Relaxed surfaces of In3Te2 (P-3m1)

Miller indices refer to the conventional cell with roughly a = 4.3 Å, c = 37.5 Å. A slab's termination, or an adsorbate's site, needn't be the most stable one. Unless it was free, the lattice is the bulk crystal's, which may come from another functional.

A (0001) slab (12 In and 8 Te atoms), relaxed in RPBE:
20
Lattice="4.3085 0 0 -2.1543 3.7313 0 0 0 49.3948" pbc="T T F"
Te 2.154 1.244 5.999
In 0 2.488 7.498
Te 0 0 9.698
In 2.154 1.244 11.457
In 0 2.488 13.626
Te 0 0 15.573
In 2.154 1.244 17.493
In 0 2.488 19.706
Te 0 0 21.605
In 2.154 1.244 23.572
In 0 2.488 25.823
Te 0 0 27.79
In 2.154 1.244 29.689
In 0 2.488 31.901
Te 0 0 33.822
In 2.154 1.244 35.769
In 0 2.488 37.938
Te 0 0 39.696
In 2.154 1.244 41.897
Te 0 2.488 43.396

A (0001) slab with CO added as an adsorbate (1 C, 36 In, 1 O and 24 Te atoms), relaxed in RPBE with the first 54 atoms held:
62
Lattice="0 7.4626 0 -6.4628 3.7313 0 0 0 49.3948" pbc="T T F"
Te -2.154 1.244 4.749
Te -4.309 4.975 4.749
Te 0 4.975 4.749
In -4.309 2.488 6.248
In 0 2.488 6.248
In -2.154 6.219 6.248
Te 0 0 8.448
Te -2.154 3.731 8.448
Te -4.309 7.463 8.448
In -2.154 1.244 10.207
In -4.309 4.975 10.207
In 0 4.975 10.207
In -4.309 2.488 12.376
In 0 2.488 12.376
In -2.154 6.219 12.376
Te 0 0 14.323
Te -2.154 3.731 14.323
Te -4.309 7.463 14.323
In -2.154 1.244 16.243
In -4.309 4.975 16.243
In 0 4.975 16.243
In -4.309 2.488 18.456
In 0 2.488 18.456
In -2.154 6.219 18.456
Te 0 0 20.355
Te -2.154 3.731 20.355
Te -4.309 7.463 20.355
In -2.154 1.244 22.322
In -4.309 4.975 22.322
In 0 4.975 22.322
In -4.309 2.488 24.573
In 0 2.488 24.573
In -2.154 6.219 24.573
Te 0 0 26.54
Te -2.154 3.731 26.54
Te -4.309 7.463 26.54
In -2.154 1.244 28.439
In -4.309 4.975 28.439
In 0 4.975 28.439
In -4.309 2.488 30.651
In 0 2.488 30.651
In -2.154 6.219 30.651
Te 0 0 32.572
Te -2.154 3.731 32.572
Te -4.309 7.463 32.572
In -2.154 1.244 34.519
In -4.309 4.975 34.519
In 0 4.975 34.519
In -4.309 2.488 36.688
In 0 2.488 36.688
In -2.154 6.219 36.688
Te 0 0 38.446
Te -2.154 3.731 38.446
Te -4.309 7.463 38.446
In -2.157 1.288 40.638
In -4.305 5.02 40.638
In 0 5.025 40.638
Te -4.309 2.533 42.141
Te 0 2.533 42.134
Te -2.154 6.265 42.141
O 0 3.824 46.724
C 0 2.697 46.896

A (0001) slab with CO2H added as an adsorbate (1 C, 1 H, 36 In, 2 O and 24 Te atoms), relaxed in RPBE with the first 54 atoms held:
64
Lattice="0 7.4626 0 -6.4628 3.7313 0 0 0 49.3948" pbc="T T F"
Te -2.154 1.244 4.749
Te -4.309 4.975 4.749
Te 0 4.975 4.749
In -4.309 2.488 6.248
In 0 2.488 6.248
In -2.154 6.219 6.248
Te 0 0 8.448
Te -2.154 3.731 8.448
Te -4.309 7.463 8.448
In -2.154 1.244 10.207
In -4.309 4.975 10.207
In 0 4.975 10.207
In -4.309 2.488 12.376
In 0 2.488 12.376
In -2.154 6.219 12.376
Te 0 0 14.323
Te -2.154 3.731 14.323
Te -4.309 7.463 14.323
In -2.154 1.244 16.243
In -4.309 4.975 16.243
In 0 4.975 16.243
In -4.309 2.488 18.456
In 0 2.488 18.456
In -2.154 6.219 18.456
Te 0 0 20.355
Te -2.154 3.731 20.355
Te -4.309 7.463 20.355
In -2.154 1.244 22.322
In -4.309 4.975 22.322
In 0 4.975 22.322
In -4.309 2.488 24.573
In 0 2.488 24.573
In -2.154 6.219 24.573
Te 0 0 26.54
Te -2.154 3.731 26.54
Te -4.309 7.463 26.54
In -2.154 1.244 28.439
In -4.309 4.975 28.439
In 0 4.975 28.439
In -4.309 2.488 30.651
In 0 2.488 30.651
In -2.154 6.219 30.651
Te 0 0 32.572
Te -2.154 3.731 32.572
Te -4.309 7.463 32.572
In -2.154 1.244 34.519
In -4.309 4.975 34.519
In 0 4.975 34.519
In -4.309 2.488 36.688
In 0 2.488 36.688
In -2.154 6.219 36.688
Te 0 0 38.446
Te -2.154 3.731 38.446
Te -4.309 7.463 38.446
In -4.349 4.628 40.57
In -0.386 5.173 40.594
In -2.852 8.342 40.974
Te -0.38 2.324 41.815
Te -2.527 5.934 42.459
Te -4.78 9.819 42.464
H -5.854 7.612 44.044
C -0.488 2.296 44.097
O -1.112 1.453 44.674
O -6.261 7.008 44.704

A (0001) slab with CO2H added as an adsorbate (1 C, 1 H, 36 In, 2 O and 24 Te atoms), relaxed in RPBE with the first 54 atoms held:
64
Lattice="0 7.4626 0 -6.4628 3.7313 0 0 0 49.3948" pbc="T T F"
Te -2.154 1.244 4.749
Te -4.309 4.975 4.749
Te 0 4.975 4.749
In -4.309 2.488 6.248
In 0 2.488 6.248
In -2.154 6.219 6.248
Te 0 0 8.448
Te -2.154 3.731 8.448
Te -4.309 7.463 8.448
In -2.154 1.244 10.207
In -4.309 4.975 10.207
In 0 4.975 10.207
In -4.309 2.488 12.376
In 0 2.488 12.376
In -2.154 6.219 12.376
Te 0 0 14.323
Te -2.154 3.731 14.323
Te -4.309 7.463 14.323
In -2.154 1.244 16.243
In -4.309 4.975 16.243
In 0 4.975 16.243
In -4.309 2.488 18.456
In 0 2.488 18.456
In -2.154 6.219 18.456
Te 0 0 20.355
Te -2.154 3.731 20.355
Te -4.309 7.463 20.355
In -2.154 1.244 22.322
In -4.309 4.975 22.322
In 0 4.975 22.322
In -4.309 2.488 24.573
In 0 2.488 24.573
In -2.154 6.219 24.573
Te 0 0 26.54
Te -2.154 3.731 26.54
Te -4.309 7.463 26.54
In -2.154 1.244 28.439
In -4.309 4.975 28.439
In 0 4.975 28.439
In -4.309 2.488 30.651
In 0 2.488 30.651
In -2.154 6.219 30.651
Te 0 0 32.572
Te -2.154 3.731 32.572
Te -4.309 7.463 32.572
In -2.154 1.244 34.519
In -4.309 4.975 34.519
In 0 4.975 34.519
In -4.309 2.488 36.688
In 0 2.488 36.688
In -2.154 6.219 36.688
Te 0 0 38.446
Te -2.154 3.731 38.446
Te -4.309 7.463 38.446
In -4.296 4.948 40.552
In -6.434 8.706 40.551
Te -2.143 5.93 42.235
Te -6.208 6.353 42.237
Te -4.561 10.094 42.285
In -2.151 1.241 42.921
C -2.188 8.714 45.211
O -1.058 0.652 45.707
O -3.065 9.172 45.911
H -1.122 0.681 46.689

A (0001) slab with CO added as an adsorbate (1 C, 36 In, 1 O and 24 Te atoms), relaxed in RPBE with the first 54 atoms held:
62
Lattice="0 7.4626 0 -6.4628 3.7313 0 0 0 49.3948" pbc="T T F"
Te -2.154 1.244 4.749
Te -4.309 4.975 4.749
Te 0 4.975 4.749
In -4.309 2.488 6.248
In 0 2.488 6.248
In -2.154 6.219 6.248
Te 0 0 8.448
Te -2.154 3.731 8.448
Te -4.309 7.463 8.448
In -2.154 1.244 10.207
In -4.309 4.975 10.207
In 0 4.975 10.207
In -4.309 2.488 12.376
In 0 2.488 12.376
In -2.154 6.219 12.376
Te 0 0 14.323
Te -2.154 3.731 14.323
Te -4.309 7.463 14.323
In -2.154 1.244 16.243
In -4.309 4.975 16.243
In 0 4.975 16.243
In -4.309 2.488 18.456
In 0 2.488 18.456
In -2.154 6.219 18.456
Te 0 0 20.355
Te -2.154 3.731 20.355
Te -4.309 7.463 20.355
In -2.154 1.244 22.322
In -4.309 4.975 22.322
In 0 4.975 22.322
In -4.309 2.488 24.573
In 0 2.488 24.573
In -2.154 6.219 24.573
Te 0 0 26.54
Te -2.154 3.731 26.54
Te -4.309 7.463 26.54
In -2.154 1.244 28.439
In -4.309 4.975 28.439
In 0 4.975 28.439
In -4.309 2.488 30.651
In 0 2.488 30.651
In -2.154 6.219 30.651
Te 0 0 32.572
Te -2.154 3.731 32.572
Te -4.309 7.463 32.572
In -2.154 1.244 34.519
In -4.309 4.975 34.519
In 0 4.975 34.519
In -4.309 2.488 36.688
In 0 2.488 36.688
In -2.154 6.219 36.688
Te 0 0 38.446
Te -2.154 3.731 38.446
Te -4.309 7.463 38.446
In -2.149 3.729 41.291
In -4.305 7.464 41.291
In -0.002 7.458 41.291
Te -2.153 1.244 42.739
Te -4.308 4.973 42.729
Te -6.459 8.704 42.739
C -5.253 5.586 47.057
O -4.303 5.037 47.366

A (0001) slab (36 In and 24 Te atoms), relaxed in RPBE with the first 54 atoms held:
60
Lattice="0 7.4626 0 -6.4628 3.7313 0 0 0 49.3948" pbc="T T F"
Te -2.154 1.244 4.749
Te -4.309 4.975 4.749
Te 0 4.975 4.749
In -4.309 2.488 6.248
In 0 2.488 6.248
In -2.154 6.219 6.248
Te 0 0 8.448
Te -2.154 3.731 8.448
Te -4.309 7.463 8.448
In -2.154 1.244 10.207
In -4.309 4.975 10.207
In 0 4.975 10.207
In -4.309 2.488 12.376
In 0 2.488 12.376
In -2.154 6.219 12.376
Te 0 0 14.323
Te -2.154 3.731 14.323
Te -4.309 7.463 14.323
In -2.154 1.244 16.243
In -4.309 4.975 16.243
In 0 4.975 16.243
In -4.309 2.488 18.456
In 0 2.488 18.456
In -2.154 6.219 18.456
Te 0 0 20.355
Te -2.154 3.731 20.355
Te -4.309 7.463 20.355
In -2.154 1.244 22.322
In -4.309 4.975 22.322
In 0 4.975 22.322
In -4.309 2.488 24.573
In 0 2.488 24.573
In -2.154 6.219 24.573
Te 0 0 26.54
Te -2.154 3.731 26.54
Te -4.309 7.463 26.54
In -2.154 1.244 28.439
In -4.309 4.975 28.439
In 0 4.975 28.439
In -4.309 2.488 30.651
In 0 2.488 30.651
In -2.154 6.219 30.651
Te 0 0 32.572
Te -2.154 3.731 32.572
Te -4.309 7.463 32.572
In -2.154 1.244 34.519
In -4.309 4.975 34.519
In 0 4.975 34.519
In -4.309 2.488 36.688
In 0 2.488 36.688
In -2.154 6.219 36.688
Te 0 0 38.446
Te -2.154 3.731 38.446
Te -4.309 7.463 38.446
In -2.149 3.729 41.291
In -4.305 7.464 41.291
In -0.002 7.458 41.291
Te -2.153 1.244 42.739
Te -4.308 4.973 42.729
Te -6.459 8.704 42.739
